Relaxed surfaces of Ti2CoRh (P4/mmm)

Miller indices refer to the conventional cell with roughly a = 3.0 Å, c = 6.0 Å. A slab's termination, or an adsorbate's site, needn't be the most stable one. Unless it was free, the lattice is the bulk crystal's, which may come from another functional.

A (102) slab (10 Co, 10 Rh and 20 Ti atoms), relaxed in r2SCAN:
40
Lattice="3.0013 0 0 0 17.3172 0 0 0 23.4528" pbc="T T F"
Ti 0 5.35 7.324
Ti 0 14.009 7.324
Ti 0 1.179 7.365
Ti 0 9.838 7.365
Co 1.501 3.256 7.639
Rh 1.501 7.614 7.582
Co 1.501 11.915 7.639
Rh 1.501 16.272 7.582
Co 1.501 1.127 9.539
Ti 0 3.21 9.524
Co 1.501 9.786 9.539
Ti 0 11.869 9.524
Rh 1.501 5.399 9.553
Ti 0 7.645 9.566
Rh 1.501 14.058 9.553
Ti 0 16.304 9.566
Ti 0 1.065 11.678
Rh 1.501 3.289 11.726
Co 1.501 7.618 11.726
Ti 0 9.724 11.678
Rh 1.501 11.948 11.726
Co 1.501 16.277 11.726
Ti 0 5.513 11.775
Ti 0 14.171 11.775
Rh 1.501 1.179 13.9
Ti 0 3.368 13.929
Co 1.501 5.451 13.914
Ti 0 7.591 13.887
Rh 1.501 9.837 13.9
Ti 0 12.027 13.929
Co 1.501 14.109 13.914
Ti 0 16.25 13.887
Co 1.501 3.322 15.814
Co 1.501 11.98 15.814
Rh 1.501 7.623 15.87
Rh 1.501 16.281 15.87
Ti 0 1.228 16.129
Ti 0 5.399 16.088
Ti 0 9.886 16.129
Ti 0 14.058 16.088

A (114) slab (18 Co, 18 Rh and 36 Ti atoms), relaxed in r2SCAN:
72
Lattice="4.2444 0 0 0 21.0714 0 0 0 24.8729" pbc="T T F"
Ti 0 2.681 7.547
Ti 0 7.818 7.476
Ti 0 13.217 7.547
Ti 0 18.353 7.476
Rh 0 0.06 7.712
Co 0 5.297 7.694
Rh 0 10.595 7.712
Co 0 15.832 7.694
Ti 2.122 6.014 8.505
Ti 2.122 16.55 8.505
Ti 2.122 0.884 8.651
Rh 2.122 8.619 8.693
Ti 2.122 11.42 8.651
Rh 2.122 19.154 8.693
Co 2.122 3.408 8.795
Co 2.122 13.944 8.795
Co 0 1.824 9.942
Ti 0 4.367 9.87
Rh 0 7.008 9.932
Co 0 12.359 9.942
Ti 0 14.902 9.87
Rh 0 17.544 9.932
Ti 0 9.716 9.952
Ti 0 20.252 9.952
Ti 2.122 2.605 11.13
Ti 2.122 13.141 11.13
Co 2.122 0.034 11.175
Rh 2.122 5.298 11.183
Ti 2.122 7.967 11.213
Co 2.122 10.57 11.175
Rh 2.122 15.834 11.183
Ti 2.122 18.503 11.213
Ti 0 0.875 12.381
Rh 0 3.558 12.436
Co 0 8.826 12.436
Ti 0 11.411 12.381
Rh 0 14.094 12.436
Co 0 19.362 12.436
Ti 0 6.241 12.492
Ti 0 16.777 12.492
Rh 2.122 1.818 13.69
Ti 2.122 4.511 13.743
Co 2.122 7.082 13.698
Ti 2.122 9.684 13.66
Rh 2.122 12.353 13.69
Ti 2.122 15.047 13.743
Co 2.122 17.618 13.698
Ti 2.122 20.22 13.66
Rh 0 0.108 14.941
Co 0 5.292 14.931
Ti 0 7.936 14.921
Rh 0 10.643 14.941
Co 0 15.828 14.931
Ti 0 18.471 14.921
Ti 0 2.749 15.003
Ti 0 13.285 15.003
Co 2.122 3.708 16.078
Co 2.122 14.244 16.078
Ti 2.122 6.231 16.222
Rh 2.122 9.033 16.18
Ti 2.122 16.767 16.222
Rh 2.122 19.569 16.18
Ti 2.122 1.102 16.368
Ti 2.122 11.637 16.368
Co 0 1.819 17.179
Rh 0 7.056 17.161
Co 0 12.355 17.179
Rh 0 17.592 17.161
Ti 0 4.435 17.326
Ti 0 14.971 17.326
Ti 0 9.834 17.397
Ti 0 20.37 17.397
